Relaxed structures: Sr(111) on Ta-ended Ta2N(10−11) (ε-Fe2N structure)

The metal film is strained to fit the substrate, and the learned potential PET-MAD placed it. DFT then relaxed the substrate's upper half and the film's two nearest planes, with the rest of the film rigid.

The strained film alone (28 Sr atoms), relaxed in r2SCAN+rVV10:
28
Lattice="5.2859 4.9132 0 -11.0782 9.8264 0 0 0 32.9544" pbc="T T F"
Sr 0.554 6.259 16.939
Sr -4.253 13.195 16.932
Sr -0.891 2.022 17.025
Sr -3.285 5.519 16.996
Sr -5.682 9.035 17.041
Sr -1.834 9.71 16.952
Sr -8.127 12.558 17.079
Sr -0.838 4.285 20.38
Sr 2.98 4.99 20.432
Sr -7.118 7.056 20.37
Sr -3.272 7.781 20.392
Sr 0.593 8.471 20.381
Sr -9.536 10.546 20.39
Sr -5.695 11.294 20.415
Sr -1.029 1.995 23.884
Sr 2.819 2.697 23.884
Sr -3.439 5.505 23.884
Sr 0.409 6.207 23.884
Sr -5.849 9.014 23.884
Sr -2.001 9.716 23.884
Sr -4.411 13.226 23.884
Sr -3.115 2.931 27.386
Sr 0.733 3.633 27.386
Sr 4.581 4.335 27.386
Sr -5.525 6.441 27.386
Sr -1.677 7.143 27.386
Sr -7.935 9.95 27.386
Sr -4.087 10.652 27.386

The substrate's slab alone (27 N and 54 Ta atoms), relaxed in r2SCAN+rVV10:
81
Lattice="5.2859 4.9132 0 -11.0782 9.8264 0 0 0 32.9544" pbc="T T F"
N -6.467 6.242 5.5
N 0.75 6.242 5.5
N -8.397 11.155 5.5
Ta -4.422 5.923 5.64
Ta 2.795 5.923 5.64
Ta -6.352 10.836 5.64
Ta 0.628 1.229 5.957
N -2.792 4.616 6.042
N 4.425 4.616 6.042
Ta -1.303 6.143 5.957
N -4.723 9.529 6.042
Ta -3.233 11.056 5.957
Ta 2.87 3.144 6.505
Ta -6.277 8.058 6.505
Ta 0.939 8.058 6.505
N 0.734 3.155 6.614
N -8.413 8.068 6.614
N -1.196 8.068 6.614
Ta -1.4 3.26 6.89
Ta -3.331 8.173 6.89
Ta -5.261 13.086 6.89
Ta 0.833 5.086 7.452
Ta -8.315 9.999 7.452
Ta -1.098 9.999 7.452
Ta -3.265 5.369 8.083
Ta 3.951 5.369 8.083
Ta -5.196 10.282 8.083
Ta 0.946 2.275 8.646
Ta -0.985 7.189 8.646
Ta -2.916 12.102 8.646
N -1.193 2.412 8.883
N -3.124 7.325 8.883
N -5.054 12.238 8.883
Ta -5.249 7.405 9.107
Ta 1.968 7.405 9.107
Ta -7.18 12.318 9.107
N 0.506 5.871 9.438
N -8.641 10.784 9.438
N -1.424 10.784 9.438
Ta -0.965 4.348 9.728
Ta -10.112 9.261 9.728
Ta -2.895 9.261 9.728
N -3.102 4.453 9.996
N 4.115 4.453 9.996
N -5.033 9.366 9.996
Ta 1.961 4.552 10.254
Ta -7.187 9.465 10.254
Ta 0.03 9.465 10.254
Ta -0.971 1.519 10.885
Ta -2.902 6.432 10.885
Ta -4.832 11.345 10.885
Ta -7.156 6.652 11.349
Ta 0.061 6.652 11.349
Ta -9.087 11.566 11.349
Ta -2.892 3.59 11.917
Ta -4.823 8.503 11.917
Ta -6.754 13.416 11.917
N 2.179 3.701 12.209
N -6.969 8.614 12.209
N 0.248 8.614 12.209
Ta 0.037 3.816 12.583
Ta -9.11 8.729 12.583
Ta -1.894 8.729 12.583
N -1.418 2.256 12.878
N -3.349 7.17 12.878
N -5.28 12.083 12.878
Ta -4.84 5.694 13.056
Ta 2.377 5.694 13.056
Ta -6.771 10.607 13.056
N 0.281 5.758 13.413
N -8.866 10.671 13.413
N -1.65 10.671 13.413
Ta 0.149 0.962 13.546
Ta -1.782 5.875 13.546
Ta -3.713 10.789 13.546
Ta 2.456 2.78 14.043
Ta -6.691 7.693 14.043
Ta 0.526 7.693 14.043
Ta -2.147 3.291 14.545
Ta -4.078 8.204 14.545
Ta -6.009 13.117 14.545

The strained film alone (28 Sr atoms), relaxed in r2SCAN+rVV10:
28
Lattice="5.2859 4.9132 0 -11.0782 9.8264 0 0 0 32.9544" pbc="T T F"
Sr 1.922 2.301 16.891
Sr -4.336 5.108 16.89
Sr -0.488 5.81 16.89
Sr 3.359 6.513 16.891
Sr -6.747 8.618 16.891
Sr -2.899 9.32 16.891
Sr -5.309 12.829 16.891
Sr -0.464 3.552 20.312
Sr 3.384 4.254 20.312
Sr -6.722 6.36 20.313
Sr -2.874 7.062 20.313
Sr 0.974 7.764 20.313
Sr -9.133 9.87 20.312
Sr -5.284 10.571 20.312
Sr -0.255 1.331 23.801
Sr -2.665 4.84 23.801
Sr 1.183 5.542 23.801
Sr -5.075 8.35 23.801
Sr -1.227 9.052 23.801
Sr -7.485 11.859 23.801
Sr -3.637 12.561 23.801
Sr -2.341 2.267 27.303
Sr 1.507 2.969 27.303
Sr -4.751 5.776 27.303
Sr -0.903 6.478 27.303
Sr -7.161 9.286 27.303
Sr -3.313 9.988 27.303
Sr -5.723 13.497 27.303
